Relaxed structures: Pa-3 CuS2(100) on Fm-3m CaSe(100)

1 cell of CuS2(100) on 2 of CaSe(100), with [001] along [001]; the film is strained by +2.8% and +2.8% in the plane and −2.5% along its normal. The learned potential PET-MAD placed the film on the substrate, for up to three pairs of terminations. DFT then relaxed up to 6 Å on each side of the interface, with the rest of the substrate held and the rest of the film rigid, and the same atoms of each slab alone.

The interface (14 Ca, 8 Cu, 16 S and 14 Se atoms), relaxed in r2SCAN+rVV10:
52
Lattice="4.1864 4.1864 0 -4.1864 4.1864 0 0 0 43.2" pbc="T T F"
Se -2.093 2.092 6.572
Se -2.093 6.279 6.572
Ca -4.186 4.185 6.684
Ca 0.001 4.185 6.684
Ca -2.093 2.093 9.537
Ca 2.094 2.093 9.537
Se -0.002 4.186 9.579
Se 4.185 4.186 9.579
Ca 0 0 12.516
Se -2.093 2.093 12.516
Se 2.093 2.093 12.516
Ca 0 4.186 12.516
Se 0 0 15.477
Ca -2.093 2.093 15.477
Ca 2.093 2.093 15.477
Se 0 4.186 15.477
Ca 0 0 18.437
Se -2.093 2.093 18.437
Se 2.093 2.093 18.437
Ca 0 4.186 18.437
Se 0.001 4.176 21.378
Se 4.177 4.186 21.378
Ca -2.094 6.27 21.417
Ca 2.085 6.278 21.417
Ca -0.011 4.176 24.293
Ca -0.007 8.359 24.292
Se -2.071 6.252 24.422
Se 2.069 6.298 24.423
S -0.323 0.586 27.037
S 0.594 3.855 27.037
Cu 1.733 1.775 27.553
Cu 1.783 5.911 27.552
S -1.195 3.875 28.044
S -0.303 7.169 28.043
S 0.872 1.707 29.803
S 1.715 5.049 29.803
Cu -0.389 3.803 30.335
Cu -0.375 7.974 30.333
S -2.471 2.52 30.958
S -1.658 5.891 30.959
S -0.397 0.43 32.567
S 0.443 3.781 32.571
Cu 1.675 1.706 33.194
Cu 1.718 5.859 33.194
S -1.26 3.779 33.682
S -0.396 7.1 33.677
S 0.939 1.761 35.549
S 1.772 5.119 35.55
Cu -0.428 3.966 35.809
Cu -0.213 7.937 35.807
S -2.391 2.69 36.593
S -1.49 5.973 36.592

The strained slab of Pa-3 CuS2(100) alone (8 Cu and 16 S atoms), relaxed in r2SCAN+rVV10:
24
Lattice="4.1864 4.1864 0 -4.1864 4.1864 0 0 0 23.04" pbc="T T F"
S -0.316 0.604 6.706
S 0.616 3.859 6.706
Cu 1.664 1.832 7.43
Cu 1.845 5.839 7.431
S -1.156 3.855 7.743
S -0.321 7.205 7.744
S 0.839 1.688 9.592
S 1.7 5.013 9.592
Cu -0.404 3.793 10.092
Cu -0.381 7.956 10.09
S -2.489 2.516 10.716
S -1.658 5.87 10.717
S -0.401 0.423 12.332
S 0.439 3.774 12.336
Cu 1.672 1.699 12.959
Cu 1.714 5.851 12.96
S -1.263 3.772 13.448
S -0.399 7.093 13.442
S 0.935 1.754 15.314
S 1.768 5.112 15.315
Cu -0.432 3.959 15.574
Cu -0.216 7.929 15.572
S -2.394 2.682 16.359
S -1.493 5.965 16.357
